Relaxed surfaces of AsTe3La3 (P213)

Miller indices refer to the conventional cell with roughly a = 9.5 Å. A slab's termination, or an adsorbate's site, needn't be the most stable one. Unless it was free, the lattice is the bulk crystal's, which may come from another functional.

A (301) slab (16 As, 48 La and 48 Te atoms), relaxed in r2SCAN+rVV10 with the first 46 atoms held:
112
Lattice="9.5211 0 0 0 30.1083 0 0 0 26.9931" pbc="T T F"
Te 5.487 10.078 11.187
As 7.876 17.6 11.175
Te 3.037 2.596 11.275
La 1.097 15.689 11.318
La 5.858 0.87 11.387
Te 7.797 13.964 11.43
Te 0.727 6.481 11.519
As 3.116 29.068 11.53
As 6.405 3.941 11.64
Te 5.519 21.556 11.559
La 7.136 24.59 11.642
Te 1.724 18.895 11.69
La 4.638 13.139 11.816
La 0.123 28.202 11.819
La 2.385 9.458 11.875
Te 8.763 9.579 12.585
Te 4.034 24.673 12.565
La 8.424 20.208 12.815
La 3.663 5.384 12.901
Te 4.002 16.014 13.131
Te 8.795 0.919 13.151
La 7.146 16.134 13.842
La 9.399 12.453 13.901
La 4.883 27.499 13.898
Te 6.484 6.697 14.026
La 2.376 1.002 14.074
As 1.645 21.651 14.076
Te 0.758 4.037 14.157
Te 5.487 19.111 14.197
As 7.876 26.632 14.186
Te 3.037 11.628 14.286
La 1.097 24.722 14.329
La 5.858 9.903 14.398
Te 7.797 22.996 14.441
As 3.116 7.992 14.541
Te 0.727 15.514 14.53
Te 5.519 0.48 14.57
La 7.136 3.514 14.653
As 6.405 12.974 14.651
Te 1.724 27.928 14.701
La 0.123 7.126 14.829
La 4.638 22.171 14.826
La 2.385 18.491 14.886
Te 4.034 3.597 15.576
Te 8.763 18.611 15.596
La 8.424 29.241 15.826
Te 6.679 18.755 7.806
Te 5.19 0.496 7.99
Te 0.508 15.528 7.964
Te 5.859 12.544 8.115
Te 0.99 27.603 8.088
La 5.21 9.415 8.16
Te 3.014 23.794 8.159
La 9.47 24.557 8.215
La 7.313 28.166 8.165
As 1.861 3.649 8.272
Te 7.778 4.883 8.325
Te 1.895 9.928 8.277
La 0.928 6.535 8.354
As 7.899 8.588 8.438
La 2.605 13.089 8.357
La 5.484 21.735 8.394
As 6.612 25.227 8.564
As 3.115 20.093 8.766
La 2.202 0.615 8.935
La 7.036 15.75 8.875
La 0.304 18.903 8.894
La 4.808 3.874 8.959
Te 8.634 0.547 9.541
Te 3.947 15.652 9.52
Te 4.005 6.874 9.785
La 8.56 11.147 9.78
Te 8.781 21.839 9.758
La 3.696 26.479 9.847
La 9.379 3.414 10.798
La 7.112 6.973 10.835
La 4.826 18.491 10.813
La 2.334 22.081 11.012
As 1.67 12.561 11.056
Te 6.476 27.76 11.106
Te 0.756 25.14 11.173
La 3.635 14.477 16.137
Te 8.83 9.944 16.225
Te 4.047 25.113 16.161
La 4.67 6.324 16.921
La 7.272 25.344 16.896
As 1.868 0.592 17.04
As 7.807 5.548 16.988
La 9.209 21.411 17.011
La 2.47 10.291 17.095
Te 6.604 15.703 17.154
Te 2.919 20.566 17.335
Te 7.83 1.924 17.444
La 1.076 3.594 17.409
La 7.036 12.47 17.439
Te 0.665 13.17 17.376
As 3.059 17.086 17.377
Te 5.463 28.217 17.361
La 5.765 18.843 17.48
As 6.315 22.241 17.618
La 4.693 1.323 17.67
La 0.215 16.495 17.75
Te 0.804 24.323 17.728
La 2.305 27.726 17.672
Te 5.53 9.311 17.753
Te 1.696 7.167 17.965
La 8.248 7.778 18.496
La 3.8 23.139 18.547
Te 4.151 12.611 18.649
Te 8.883 27.673 18.572
Te 3.747 3.979 19.201
Te 8.472 19.071 19.245
